Relaxed structures from a DFT study of HCl adsorbed on bare bixbyite Y2O3(111)

They can include metastable forms and reference structures, such as a clean host or a free molecule. Learned potentials proposed many of the starting structures, and made any amorphous part.

A slab (ClHO72Y48), relaxed in r2SCAN+rVV10 with the first 40 atoms held:
122
Lattice="14.9658 0 0 -7.4829 12.9608 0 0 0 25" pbc="T T F"
O -0.028 6.558 5
O -1.793 9.699 5
O 1.81 9.658 5.001
O 3.585 6.307 5.317
O -3.818 6.697 5.316
O 0.222 12.912 5.317
O 9.199 3.11 5.449
O 7.665 6.412 5.45
O 10.955 0.029 5.457
O 5.573 3.434 5.451
O 2.027 3.454 5.459
O 9.457 9.473 5.458
Y 7.277 2.026 5.811
Y 9.565 5.29 5.811
Y 5.596 5.64 5.811
Y -0.003 8.639 5.75
Y -1.866 5.791 5.893
Y 3.393 8.45 5.894
Y -1.538 11.675 5.894
Y 11.103 2.109 6.04
Y 3.754 2.286 6.041
Y 1.62 5.535 6.039
Y 7.582 8.562 6.041
Y -3.504 8.785 6.039
Y 1.873 11.597 6.039
Y 0.318 2.337 6.259
Y -5.621 11.512 6.259
Y 5.294 12.068 6.259
O 1.976 0.774 6.368
O 13.301 1.325 6.368
O 7.161 10.857 6.368
O 5.379 0.816 6.641
O 11.563 4.25 6.64
O 5.496 7.889 6.642
O -0.355 4.382 6.806
O 3.86 10.463 6.805
O -3.515 11.072 6.805
O -1.696 7.598 7.076
O 1.743 7.694 7.076
O -0.058 10.624 7.076
O 7.556 2.272 7.974
O 5.675 5.271 7.972
O 9.205 5.402 7.977
O 10.996 1.903 8.216
O 3.63 2.488 8.21
O 7.802 8.572 8.213
O 0.288 2.108 8.434
O 2.017 5.124 8.353
O -4.053 8.663 8.359
O -5.809 11.656 8.445
O 2.029 12.124 8.363
O 5.516 12.145 8.451
Y 2.137 0.88 8.823
Y 5.581 1.335 8.808
Y 13.13 1.414 8.829
Y 11.016 4.191 8.832
Y 5.844 7.449 8.796
Y 7.198 10.655 8.872
Y 0.004 4.316 9.012
Y 7.483 4.306 8.994
Y -3.728 10.802 9.017
Y 3.727 10.8 9.003
Y 9.113 1.175 9.22
Y 3.952 4.473 9.223
Y 1.828 7.223 9.194
Y 9.38 7.307 9.223
Y -2.138 7.761 9.215
Y 0.276 10.913 9.22
O -0.27 6.511 9.569
O 1.968 9.443 9.613
O -1.706 9.964 9.637
O 4.041 -0.001 9.667
O -2.009 3.511 9.677
O 5.439 9.461 9.684
O 7.148 0.058 9.823
O 3.969 6.739 9.821
O 11.299 6.193 9.87
O 9.278 3.362 10.049
O 5.757 3.236 10.055
O 7.378 6.324 10.053
O 1.68 1.049 10.949
O 13.215 0.937 10.956
O 7.562 10.832 11.046
O 0.346 4.25 11.229
O -3.999 10.567 11.209
O 3.638 11.126 11.238
O 9.479 0.743 11.388
O 3.402 4.392 11.394
O 9.405 7.844 11.367
O -1.904 7.838 11.526
O 1.679 7.311 11.678
O 0.306 10.715 11.713
Y -0.322 6.303 11.757
Y 2.174 9.519 11.787
Y -1.934 10.049 11.88
Y 5.558 10.069 11.933
Y 7.384 0.056 11.995
Y -1.636 3.126 11.99
Y 3.857 6.523 11.988
Y -3.971 12.849 11.975
Y 11.566 0.208 12.146
Y 1.85 2.852 12.141
Y -3.74 6.511 12.104
Y 9.377 2.996 12.211
Y 5.402 3.343 12.222
Y 7.725 6.511 12.187
Y 0.01 -0.001 12.275
Y 9.193 9.931 12.29
O -2.062 5.214 12.549
O -1.983 12.146 12.544
O 7.306 2.226 12.575
O 9.396 5.209 12.563
O 5.773 5.532 12.607
O 4.057 8.61 12.582
O 3.811 1.96 12.714
O 11.38 2.33 12.726
O 0.011 2.074 13.024
O 5.668 11.939 13.033
O -5.676 11.96 13.039
O 7.243 8.658 13.067
Cl -3.743 8.743 13.925
H 6.876 8.629 13.958

A slab (ClHO72Y48), relaxed in r2SCAN+rVV10 with the first 40 atoms held:
122
Lattice="14.9658 0 0 -7.4829 12.9608 0 0 0 25" pbc="T T F"
O -0.028 6.558 5
O -1.793 9.699 5
O 1.81 9.658 5.001
O 3.585 6.307 5.317
O -3.818 6.697 5.316
O 0.222 12.912 5.317
O 9.199 3.11 5.449
O 7.665 6.412 5.45
O 10.955 0.029 5.457
O 5.573 3.434 5.451
O 2.027 3.454 5.459
O 9.457 9.473 5.458
Y 7.277 2.026 5.811
Y 9.565 5.29 5.811
Y 5.596 5.64 5.811
Y -0.003 8.639 5.75
Y -1.866 5.791 5.893
Y 3.393 8.45 5.894
Y -1.538 11.675 5.894
Y 11.103 2.109 6.04
Y 3.754 2.286 6.041
Y 1.62 5.535 6.039
Y 7.582 8.562 6.041
Y -3.504 8.785 6.039
Y 1.873 11.597 6.039
Y 0.318 2.337 6.259
Y -5.621 11.512 6.259
Y 5.294 12.068 6.259
O 1.976 0.774 6.368
O 13.301 1.325 6.368
O 7.161 10.857 6.368
O 5.379 0.816 6.641
O 11.563 4.25 6.64
O 5.496 7.889 6.642
O -0.355 4.382 6.806
O 3.86 10.463 6.805
O -3.515 11.072 6.805
O -1.696 7.598 7.076
O 1.743 7.694 7.076
O -0.058 10.624 7.076
O 7.555 2.274 7.975
O 5.675 5.272 7.974
O 9.204 5.383 7.97
O 10.994 1.897 8.213
O 3.626 2.486 8.21
O 7.812 8.582 8.212
O 0.289 2.103 8.439
O 2.013 5.121 8.353
O -4.051 8.661 8.351
O -5.805 11.664 8.434
O 2.028 12.121 8.37
O 5.516 12.15 8.45
Y 2.134 0.879 8.807
Y 5.591 1.345 8.798
Y 13.122 1.415 8.815
Y 11.013 4.183 8.829
Y 5.852 7.458 8.809
Y 7.195 10.667 8.873
Y -0.002 4.32 9.011
Y 7.48 4.315 9.009
Y -3.745 10.789 9.015
Y 3.733 10.795 9.025
Y 9.11 1.174 9.222
Y 3.95 4.479 9.221
Y 1.827 7.224 9.197
Y 9.387 7.284 9.195
Y -2.139 7.756 9.215
Y 0.272 10.912 9.22
O -0.276 6.507 9.566
O 1.96 9.442 9.608
O -1.727 9.969 9.643
O 4.047 0.006 9.664
O -2.012 3.5 9.679
O 5.466 9.472 9.708
O 7.14 0.06 9.823
O 11.32 6.171 9.848
O 3.968 6.74 9.821
O 7.389 6.337 10.038
O 5.75 3.233 10.053
O 9.277 3.359 10.05
O 13.196 0.933 10.952
O 1.682 0.997 10.958
O 7.626 10.966 11.028
O 0.338 4.239 11.226
O -4.048 10.623 11.223
O 3.611 11.128 11.242
O 9.509 7.831 11.307
O 9.463 0.744 11.39
O 3.386 4.378 11.39
O -1.907 7.842 11.53
O 1.667 7.304 11.662
O 0.277 10.715 11.714
Y -0.325 6.304 11.755
Y 2.164 9.525 11.788
Y -1.962 10.047 11.875
Y -3.927 12.856 11.892
Y 7.388 0.057 11.993
Y -1.657 3.135 11.989
Y 3.849 6.526 11.992
Y 5.616 9.983 12.007
Y 11.535 0.185 12.146
Y 1.842 2.841 12.122
Y 11.213 6.489 12.096
Y 14.879 0.023 12.177
Y 9.363 3.024 12.217
Y 5.395 3.344 12.217
Y 7.674 6.584 12.204
Y 9.091 9.768 12.225
O -2 12.161 12.542
O 7.295 2.225 12.576
O -2.054 5.208 12.559
O 9.396 5.229 12.563
O 5.753 5.51 12.579
O 4.006 8.606 12.578
O 3.794 1.933 12.707
O 11.366 2.327 12.714
O 7.253 8.658 12.735
O 0.004 2.056 13.008
O 5.67 11.948 13.025
O -5.691 11.957 13.242
Cl -3.784 8.789 13.916
H -5.577 12.063 14.191

A slab (ClHO72Y48), relaxed in r2SCAN+rVV10 with the first 40 atoms held:
122
Lattice="14.9658 0 0 -7.4829 12.9608 0 0 0 25" pbc="T T F"
O -0.028 6.558 5
O -1.793 9.699 5
O 1.81 9.658 5.001
O 3.585 6.307 5.317
O -3.818 6.697 5.316
O 0.222 12.912 5.317
O 9.199 3.11 5.449
O 7.665 6.412 5.45
O 10.955 0.029 5.457
O 5.573 3.434 5.451
O 2.027 3.454 5.459
O 9.457 9.473 5.458
Y 7.277 2.026 5.811
Y 9.565 5.29 5.811
Y 5.596 5.64 5.811
Y -0.003 8.639 5.75
Y -1.866 5.791 5.893
Y 3.393 8.45 5.894
Y -1.538 11.675 5.894
Y 11.103 2.109 6.04
Y 3.754 2.286 6.041
Y 1.62 5.535 6.039
Y 7.582 8.562 6.041
Y -3.504 8.785 6.039
Y 1.873 11.597 6.039
Y 0.318 2.337 6.259
Y -5.621 11.512 6.259
Y 5.294 12.068 6.259
O 1.976 0.774 6.368
O 13.301 1.325 6.368
O 7.161 10.857 6.368
O 5.379 0.816 6.641
O 11.563 4.25 6.64
O 5.496 7.889 6.642
O -0.355 4.382 6.806
O 3.86 10.463 6.805
O -3.515 11.072 6.805
O -1.696 7.598 7.076
O 1.743 7.694 7.076
O -0.058 10.624 7.076
O 7.539 2.294 7.97
O 5.671 5.276 7.975
O 9.208 5.405 7.973
O 11.005 1.899 8.212
O 3.625 2.486 8.213
O 7.819 8.572 8.21
O 0.278 2.104 8.45
O 1.997 5.139 8.371
O -4.058 8.652 8.353
O -5.809 11.654 8.438
O 2.039 12.133 8.35
O 5.517 12.151 8.434
Y 2.143 0.884 8.816
Y 5.595 1.327 8.83
Y 11.013 4.159 8.808
Y 5.849 7.441 8.799
Y 7.173 10.668 8.807
Y 13.12 1.391 8.873
Y -0.004 4.325 9.025
Y 7.476 4.32 9.008
Y -3.744 10.797 9.011
Y 3.73 10.805 9.015
Y 9.095 1.184 9.194
Y 3.941 4.479 9.222
Y 1.828 7.264 9.22
Y 9.383 7.295 9.221
Y -2.144 7.761 9.197
Y 0.301 10.93 9.215
O -0.289 6.537 9.608
O 2.011 9.467 9.643
O -1.713 9.941 9.566
O 12.949 3.486 9.708
O 5.461 9.448 9.665
O -3.45 12.948 9.679
O 7.164 0.067 9.848
O 11.333 6.149 9.82
O 3.962 6.742 9.823
O 9.273 3.388 10.037
O 5.75 3.242 10.051
O 7.405 6.359 10.053
O 13.163 0.868 11.028
O 1.689 1.061 10.952
O 7.502 11.001 10.958
O 0.345 4.264 11.242
O -3.984 10.543 11.226
O 3.737 11.15 11.223
O 9.507 0.805 11.307
O 3.392 4.389 11.39
O 9.578 7.835 11.39
O 0.259 10.686 11.529
O 1.655 7.359 11.714
O -1.995 7.86 11.662
Y -0.32 6.319 11.788
Y -1.865 10.085 11.754
Y 2.196 9.631 11.875
Y 5.611 9.929 11.892
Y -1.648 3.101 12.008
Y 11.207 6.359 11.991
Y 3.835 6.529 11.993
Y -3.943 12.823 11.99
Y 7.493 0 12.096
Y 1.872 2.874 12.146
Y 9.019 9.941 12.122
Y 0.06 0.06 12.177
Y 11.393 0.199 12.225
Y 9.344 3.018 12.204
Y 5.417 3.335 12.217
Y 7.678 6.611 12.217
O 4.045 8.607 12.543
O 7.31 2.204 12.563
O -2.037 5.183 12.579
O 9.375 5.218 12.578
O 5.759 5.525 12.576
O -1.949 12.13 12.558
O 3.812 1.949 12.714
O 11.351 2.346 12.736
O 7.256 8.704 12.707
O 0.026 2.071 13.025
O -5.708 11.925 13.008
O 5.716 11.906 13.242
Cl 2.014 11.84 13.916
H 5.751 11.755 14.191

A slab (ClHO72Y48), relaxed in r2SCAN+rVV10 with the first 40 atoms held:
122
Lattice="14.9658 0 0 -7.4829 12.9608 0 0 0 25" pbc="T T F"
O -0.028 6.558 5
O -1.793 9.699 5
O 1.81 9.658 5.001
O 3.585 6.307 5.317
O -3.818 6.697 5.316
O 0.222 12.912 5.317
O 9.199 3.11 5.449
O 7.665 6.412 5.45
O 10.955 0.029 5.457
O 5.573 3.434 5.451
O 2.027 3.454 5.459
O 9.457 9.473 5.458
Y 7.277 2.026 5.811
Y 9.565 5.29 5.811
Y 5.596 5.64 5.811
Y -0.003 8.639 5.75
Y -1.866 5.791 5.893
Y 3.393 8.45 5.894
Y -1.538 11.675 5.894
Y 11.103 2.109 6.04
Y 3.754 2.286 6.041
Y 1.62 5.535 6.039
Y 7.582 8.562 6.041
Y -3.504 8.785 6.039
Y 1.873 11.597 6.039
Y 0.318 2.337 6.259
Y -5.621 11.512 6.259
Y 5.294 12.068 6.259
O 1.976 0.774 6.368
O 13.301 1.325 6.368
O 7.161 10.857 6.368
O 5.379 0.816 6.641
O 11.563 4.25 6.64
O 5.496 7.889 6.642
O -0.355 4.382 6.806
O 3.86 10.463 6.805
O -3.515 11.072 6.805
O -1.696 7.598 7.076
O 1.743 7.694 7.076
O -0.058 10.624 7.076
O 7.555 2.283 7.977
O 5.676 5.27 7.975
O 9.215 5.399 7.98
O 10.997 1.905 8.213
O 3.625 2.491 8.21
O 7.82 8.577 8.211
O 0.287 2.108 8.432
O 2.005 5.131 8.355
O -4.031 8.65 8.351
O -5.799 11.653 8.436
O 2.028 12.127 8.362
O 5.508 12.152 8.446
Y 2.138 0.876 8.825
Y 5.578 1.343 8.809
Y 13.13 1.407 8.833
Y 11.018 4.177 8.822
Y 5.851 7.459 8.805
Y 7.187 10.666 8.873
Y -0.001 4.304 8.996
Y 7.479 4.322 9.016
Y -3.744 10.8 9.02
Y 3.739 10.797 9.024
Y 9.113 1.181 9.213
Y 3.947 4.477 9.229
Y 1.836 7.231 9.199
Y 9.382 7.303 9.219
Y -2.133 7.757 9.179
Y 0.289 10.923 9.216
O -0.287 6.515 9.618
O 1.959 9.444 9.612
O -2.008 3.51 9.673
O 5.446 9.463 9.686
O -1.697 9.925 9.656
O -3.441 12.953 9.659
O 7.144 0.065 9.817
O 3.966 6.741 9.813
O 11.35 6.18 9.866
O 7.39 6.35 10.048
O 5.75 3.239 10.059
O 9.286 3.37 10.054
O 13.206 0.947 10.959
O 1.686 1.045 10.952
O 7.571 10.938 10.998
O 0.366 4.197 11.202
O -3.994 10.581 11.211
O 3.609 11.138 11.234
O 9.537 7.8 11.348
O 9.471 0.762 11.384
O 3.383 4.394 11.399
O 1.69 7.3 11.666
O -1.737 7.899 11.713
O 0.3 10.767 11.704
Y -0.205 6.182 11.772
Y 2.177 9.54 11.792
Y -1.93 10.21 11.867
Y 7.398 0.098 11.989
Y -1.646 3.097 11.992
Y 3.869 6.538 11.991
Y 5.63 9.996 12.005
Y -4.02 12.845 11.983
Y 11.567 0.182 12.146
Y 11.09 6.337 12.086
Y 1.861 2.831 12.159
Y 9.358 2.984 12.216
Y 5.39 3.35 12.229
Y 7.653 6.623 12.218
Y 9.094 9.882 12.263
Y 7.482 12.94 12.283
O -2.033 5.231 12.531
O 7.297 2.238 12.585
O 9.349 5.188 12.587
O 5.754 5.524 12.588
H -2.068 7.884 12.633
O 4.006 8.616 12.572
O -1.991 12.222 12.553
O 3.804 1.955 12.729
O 11.372 2.336 12.722
O 7.261 8.679 12.744
O 0.004 2.08 13.027
O -5.695 11.928 13.045
O 5.665 11.939 13.034
Cl -3.571 8.635 13.897
